Relaxed surfaces of Ta3SiO6 (R-3m)

Miller indices refer to the conventional cell with roughly a = 6.0 Å, c = 26.5 Å. A slab's termination, or an adsorbate's site, needn't be the most stable one. Unless it was free, the lattice is the bulk crystal's, which may come from another functional.

A (0001) slab (48 O, 8 Si and 24 Ta atoms), relaxed in r2SCAN:
80
Lattice="5.9803 0 0 0 10.3581 0 0 0 32.8278" pbc="T T F"
O 0 10.352 7.382
Si 2.99 5.179 8.859
Si 0 10.355 8.896
O 1.33 0.762 9.691
O 4.651 0.762 9.691
O 2.99 3.624 9.67
O 1.646 5.958 9.673
O 4.334 5.958 9.673
O 0 8.823 9.694
O 0 3.461 9.754
O 2.99 8.621 9.758
Ta 2.99 0.111 10.741
Ta 1.592 2.524 10.742
Ta 4.388 2.524 10.742
Ta 0 5.293 10.748
Ta 1.395 7.717 10.747
Ta 4.585 7.717 10.747
O 0 1.73 11.954
O 1.486 4.309 11.958
O 4.495 4.309 11.958
O 2.99 6.92 11.964
O 1.503 9.489 11.962
O 4.477 9.489 11.962
Ta 1.589 0.918 13.087
Ta 4.391 0.918 13.087
Ta 2.99 3.334 13.079
Ta 1.394 6.097 13.082
Ta 4.586 6.097 13.082
Ta 0 8.52 13.091
O 0 0.001 14.115
O 2.99 5.174 14.09
O 1.342 2.676 14.26
O 4.638 2.676 14.26
O 0 5.001 14.262
O 1.647 7.856 14.262
O 4.333 7.856 14.262
O 2.99 10.181 14.258
Si 0 3.451 14.816
Si 2.99 8.631 14.815
O 0 3.449 16.415
O 2.99 8.635 16.413
Si 0 3.453 18.013
Si 2.99 8.633 18.012
O 0 1.903 18.57
O 1.343 4.229 18.566
O 4.638 4.229 18.566
O 2.99 7.084 18.565
O 1.648 9.409 18.568
O 4.332 9.409 18.568
O 2.99 1.725 18.713
O 0 6.91 18.738
Ta 1.401 0.808 19.741
Ta 4.579 0.808 19.741
Ta 2.99 3.565 19.737
Ta 1.596 5.987 19.745
Ta 4.384 5.987 19.745
Ta 0 8.75 19.749
O 1.487 2.596 20.866
O 4.493 2.596 20.866
O 0 5.164 20.863
O 1.505 7.776 20.87
O 4.476 7.776 20.87
O 2.99 10.355 20.874
Ta 0 1.615 22.086
Ta 1.595 4.367 22.081
Ta 4.385 4.367 22.081
Ta 2.99 6.791 22.08
Ta 1.398 9.561 22.086
Ta 4.582 9.561 22.086
O 1.66 0.965 23.137
O 4.32 0.965 23.137
O 2.99 3.262 23.133
O 0 3.463 23.07
O 2.99 8.624 23.074
O 1.344 6.126 23.155
O 4.636 6.126 23.155
O 0 8.46 23.157
Si 2.99 1.73 23.931
Si 0 6.905 23.969
O 2.99 1.732 25.446

A (0001) slab (24 O, 4 Si and 12 Ta atoms), relaxed in r2SCAN with the first 17 atoms held:
40
Lattice="5.9803 0 0 -2.9901 5.1791 0 0 0 31.2297" pbc="T T F"
O 0 0 12.503
O -1.339 2.679 12.657
O 1.339 2.679 12.657
O 0 4.999 12.657
Si 0 3.453 13.218
O 0 3.453 14.816
Si 0 3.453 16.414
O 0 1.906 16.975
O -1.339 4.226 16.975
O 1.339 4.226 16.975
O 2.99 1.726 17.129
Ta 1.392 0.803 18.143
Ta 4.589 0.803 18.143
Ta 2.99 3.572 18.143
O 2.99 0 19.298
O -1.495 2.59 19.298
O 1.495 2.59 19.298
Si 0 0 7.211
O 1.346 0.777 8.072
O 4.634 0.777 8.072
O 0 3.453 8.141
O 2.99 3.625 8.072
Ta 2.99 0.114 9.144
Ta 1.594 2.533 9.144
Ta 4.387 2.533 9.144
O 0 1.737 10.36
O -1.486 4.31 10.36
O 1.486 4.31 10.36
Ta 1.593 0.92 11.484
Ta 4.388 0.92 11.484
Ta 2.99 3.34 11.484
Ta 0 1.612 20.504
Ta -1.594 4.373 20.504
Ta 1.594 4.373 20.504
O 1.66 0.959 21.544
O 4.32 0.959 21.544
O 2.99 3.262 21.544
O 0 3.453 21.473
Si 2.99 1.726 22.336
O 2.99 1.726 23.851

A (10-14) slab (72 O, 12 Si and 36 Ta atoms), relaxed in r2SCAN with the first 42 atoms held:
120
Lattice="11.3153 0 0 0 11.9605 0 0 0 27.2084" pbc="T T F"
Si 3.763 2.99 11.553
Si 3.763 8.97 11.553
O 5.151 2.99 12.436
O 5.151 8.97 12.436
O 5.383 0 12.484
O 8.155 0 12.528
Ta 9.559 1.599 12.46
O 2.497 2.99 12.528
Ta 9.559 4.382 12.46
O 5.383 5.98 12.484
O 8.155 5.98 12.528
Ta 9.559 7.579 12.46
O 2.497 8.97 12.528
Ta 9.559 10.362 12.46
O 10.927 0 12.572
Ta 6.75 1.599 12.596
O 11.158 2.99 12.62
Ta 6.75 4.382 12.596
O 10.927 5.98 12.572
Ta 6.75 7.579 12.596
O 11.158 8.97 12.62
Ta 6.75 10.362 12.596
Si 1.231 2.99 13.503
Si 1.231 8.97 13.503
O 1.259 1.651 14.458
Ta 8.221 2.99 14.505
O 1.259 4.33 14.458
O 1.259 7.631 14.458
Ta 8.221 8.97 14.505
O 1.259 10.31 14.458
O 9.735 1.495 14.579
O 9.735 4.485 14.579
O 9.735 7.475 14.579
O 9.735 10.465 14.579
Ta 11.249 0 14.653
O 6.896 1.339 14.701
O 6.896 4.641 14.701
Ta 11.249 5.98 14.653
O 6.896 7.32 14.701
O 6.896 10.621 14.701
Si 6.924 0 15.656
Si 6.924 5.98 15.656
O 2.902 9.066 7.37
Si 0.672 0.493 7.482
O 2.885 5.909 7.464
O 5.213 2.947 8.099
O 2.134 11.937 8.225
O 7.934 3.007 8.314
Ta 3.6 7.465 8.323
Ta 3.813 1.308 8.414
O 2.62 2.891 8.412
Ta 3.737 4.522 8.413
Ta 6.309 7.336 8.405
O 7.573 9.024 8.427
Ta 6.254 10.675 8.408
O 8.084 0.009 8.492
Ta 6.587 1.456 8.533
O 8.003 5.992 8.523
O 10.801 6.031 8.454
O 10.84 0.001 8.552
Ta 6.561 4.578 8.555
O 5.041 9.053 8.612
Ta 3.468 10.427 8.614
Si 9.544 6.012 9.314
Si 9.462 11.947 9.404
O 9.43 10.603 10.347
Ta 5.06 0.007 10.424
O 9.439 1.336 10.359
O 9.375 4.67 10.394
Ta 4.981 6.015 10.39
O 9.351 7.332 10.391
O 6.611 1.509 10.508
O 3.783 1.675 10.547
Ta 8.16 3.018 10.539
O 6.561 4.473 10.522
O 6.528 7.507 10.479
Ta 8.075 8.959 10.527
O 6.587 10.489 10.471
O 3.743 4.298 10.561
O 3.695 7.669 10.552
O 3.696 10.373 10.68
Ta 1.397 1.376 16.549
Ta 1.397 4.604 16.549
O 8.329 5.999 16.535
Ta 1.438 7.363 16.534
O 2.945 8.971 16.532
Ta 1.438 10.577 16.534
O 8.329 11.942 16.535
O 3.013 0.005 16.623
O 2.89 2.989 16.56
O 8.594 2.99 16.581
O 3.013 5.975 16.624
O 0.047 8.971 16.602
O 8.596 8.971 16.58
O 5.672 0.016 16.665
O 0.013 2.99 16.661
O 5.672 5.966 16.666
Ta 9.958 7.38 16.698
Ta 9.959 10.56 16.699
Ta 9.92 1.388 16.835
Ta 9.92 4.593 16.832
Si 4.361 0.007 17.608
Si 4.361 5.973 17.608
O 4.288 1.424 18.449
Ta 3.094 2.99 18.392
O 4.288 4.556 18.449
Ta 3.125 8.97 18.372
O 4.311 7.38 18.455
O 4.311 10.56 18.454
Ta 0.198 0.016 18.619
O 1.628 1.573 18.617
O 1.628 4.407 18.617
Ta 0.197 5.964 18.618
O 1.656 7.592 18.618
O 1.656 10.349 18.617
O 10.052 1.286 18.759
O 10.051 4.694 18.758
O 10.127 7.644 18.765
O 10.128 10.297 18.765
Si 10.243 8.97 19.776

A (10-11) slab (72 O, 12 Si and 36 Ta atoms), relaxed in r2SCAN with the first 56 atoms held:
120
Lattice="5.9803 0 0 0 18.2573 0 0 0 30.214" pbc="T T F"
Ta 1.599 0.306 11.731
Ta 4.382 0.306 11.731
Ta 1.392 9.435 11.731
Ta 4.589 9.435 11.731
O 0 1.477 12.445
O 2.99 10.606 12.445
O 1.651 6.048 12.536
O 4.33 6.048 12.536
O 1.339 15.177 12.536
O 4.641 15.177 12.536
O 2.99 1.662 12.593
O 0 10.791 12.593
Ta 0 7.32 12.957
Ta 2.99 16.448 12.957
Si 2.99 5.644 13.401
Si 0 14.772 13.401
O 2.99 4.075 13.703
O 1.495 8.639 13.703
O 4.485 8.639 13.703
O 0 13.203 13.703
O 1.495 17.768 13.703
O 4.485 17.768 13.703
Si 2.99 2.505 14.005
Si 0 11.634 14.005
Ta 0 0.83 14.45
Ta 2.99 9.958 14.45
O 2.99 6.487 14.814
O 0 15.616 14.814
O 1.651 2.101 14.871
O 4.33 2.101 14.871
O 1.339 11.23 14.871
O 4.641 11.23 14.871
O 0 6.672 14.961
O 2.99 15.801 14.961
Ta 1.599 7.843 15.675
Ta 4.382 7.843 15.675
Ta 1.392 16.972 15.675
Ta 4.589 16.972 15.675
O 2.99 0 16.246
O 0 9.129 16.246
Ta 1.392 1.285 16.817
Ta 4.589 1.285 16.817
Ta 1.599 10.414 16.817
Ta 4.382 10.414 16.817
O 2.99 2.457 17.531
O 0 11.585 17.531
O 1.339 7.028 17.621
O 4.641 7.028 17.621
O 1.651 16.156 17.621
O 4.33 16.156 17.621
O 0 2.642 17.678
O 2.99 11.77 17.678
Ta 2.99 8.299 18.042
Ta 0 17.428 18.042
Si 0 6.623 18.487
Si 2.99 15.752 18.487
O 1.414 5.131 7.665
O 4.568 5.13 7.666
O 1.554 14.26 7.687
Ta 2.991 6.177 8.214
Ta 0.099 15.346 8.249
Si 3.129 13.829 8.35
Si 0.002 4.671 8.406
Si 0.015 1.435 8.714
O 1.57 7.594 8.689
O 4.413 7.594 8.689
Si 2.992 10.596 8.726
O 4.548 16.695 8.677
O 1.432 16.752 8.676
O 0.004 3.117 8.774
O 2.991 12.274 8.807
Ta 0.001 8.906 9.336
Ta 3.013 18.037 9.333
O 1.404 1.073 9.833
O 4.584 1.072 9.825
O 1.588 10.207 9.837
O 4.395 10.207 9.836
O 0.001 5.503 9.86
O 2.991 5.541 9.944
O 2.975 14.645 9.88
O 5.958 14.655 9.951
Ta 1.38 6.869 10.618
Ta 4.601 6.869 10.618
Ta 1.607 15.985 10.626
Ta 4.356 15.981 10.614
O 2.991 8.132 11.197
O 5.978 17.265 11.193
O 0.087 5.06 18.748
O 2.996 14.163 18.672
O 1.56 0.438 18.778
O 1.486 9.59 18.778
O 4.499 9.594 18.773
O 4.594 0.588 18.874
Si 5.879 3.514 19.042
Si 2.993 12.629 19.083
Ta 2.942 1.826 19.568
Ta 0.007 10.965 19.552
O 4.456 3.33 19.82
O 1.138 2.947 19.93
O 5.969 7.46 19.893
O 1.647 12.244 19.945
O 4.34 12.243 19.943
O 2.985 16.457 19.902
O 2.987 7.67 20.118
O 0.089 17.132 20.206
Ta 1.393 8.885 20.729
Ta 4.578 8.883 20.706
Ta 1.912 17.875 20.789
Ta 4.707 0.166 21.015
Ta 4.215 2.816 21.837
Ta 1.369 2.335 21.881
O 3.031 9.821 21.921
Ta 1.45 11.34 21.897
Ta 4.532 11.351 21.893
O 0.658 0.5 22.091
O 3.378 17.705 22.096
O 5.929 3.627 22.219
O 2.996 12.506 22.212
O 2.812 2.59 23.109
O 0.001 11.746 23.074

A (11-26) slab (60 O, 10 Si and 30 Ta atoms), relaxed in r2SCAN with the first 34 atoms held:
100
Lattice="10.3581 0 0 3.4527 10.7757 0 0 0 27.3768" pbc="T T F"
Ta 4.256 5.724 11.698
Ta 5.06 8.417 11.822
Ta 9.435 5.609 11.87
Si 1.726 3.398 12.068
O 10.538 3.865 12.379
O 6.042 6.627 12.425
O 11.221 6.627 12.425
O 6.905 9.261 12.385
O 5.179 3.993 12.465
O 11.905 9.389 12.47
Si 10.358 9.856 12.782
Ta 7.025 4.837 13.028
Ta 2.649 7.645 12.979
Ta 7.828 7.53 13.152
O 2.5 3.121 13.493
O 9.585 8.646 13.585
O 6.905 0.409 13.668
O 3.453 5.797 13.668
O 7.679 2.949 13.752
O 4.406 8.473 13.844
Ta 9.435 4.065 14.185
Ta 10.239 6.758 14.309
Ta 4.256 3.95 14.358
Si 6.905 1.739 14.555
O 5.359 2.205 14.867
O 6.042 4.968 14.912
O 11.221 4.968 14.912
O 12.084 7.602 14.872
O 10.358 2.333 14.952
O 6.726 7.73 14.958
Si 5.179 8.196 15.269
Ta 1.846 3.178 15.515
Ta 7.828 5.985 15.467
Ta 2.649 5.87 15.639
O 7.077 9.734 7.076
Si 6.913 2.408 7.594
O 11.436 10.035 7.724
O 8.595 1.915 7.759
Ta 7.12 8.162 8.204
Ta 4.491 0.147 8.302
Ta 9.405 0.347 8.356
O 6.157 1.212 8.712
O 6.914 3.661 8.726
O 2.695 6.291 8.69
O 7.677 6.209 8.793
O 3.425 9.156 8.775
O 0.866 0.955 8.918
Ta 4.198 7.335 9.292
Ta 9.369 7.38 9.35
Ta 10.222 10.105 9.316
Si 6.88 4.985 9.579
O 11.201 8.239 9.837
O 5.354 5.533 9.898
O 6.069 8.29 9.945
O 3.252 0.323 9.98
O 10.352 5.669 9.955
O 8.646 0.272 10.053
Si 1.68 0.735 10.287
Ta 12.237 6.466 10.438
Ta 7.809 9.353 10.51
Ta 13.023 9.172 10.659
O 7.678 4.789 11.027
O 1.706 2.063 11.192
O 8.648 7.475 11.207
O 4.412 10.297 11.16
O 2.51 4.599 11.264
O 9.598 10.141 11.358
O 7.671 1.408 15.952
O 4.407 7.005 16.083
O 5.164 9.562 16.082
O 2.48 1.313 16.212
O 8.632 4.124 16.155
O 9.575 6.844 16.295
Ta 4.268 2.436 16.681
Ta 9.445 2.271 16.858
Ta 5.033 5.132 16.882
Si 1.749 0.076 17.003
O 5.147 0.487 17.198
O 0.2 0.447 17.429
O 11.175 3.279 17.404
O 6.947 5.908 17.398
O 11.893 6.127 17.442
O 6.08 3.319 17.581
Si 10.358 6.687 17.768
Ta 7.036 1.51 17.908
Ta 7.9 4.211 18.039
Ta 2.704 4.338 18.089
O 6.052 10.524 18.346
O 9.554 5.447 18.519
O 10.252 8.092 18.548
O 3.542 2.403 18.666
O 4.26 5.305 18.657
Ta 4.291 0.527 18.845
O 11.057 10.619 18.924
Ta 9.392 0.782 19.057
Ta 10.255 3.531 19.254
O 1.504 4.399 19.743
O 8.733 10.061 19.81
Si 10.318 9.208 19.859
O 10.17 1.927 20.342
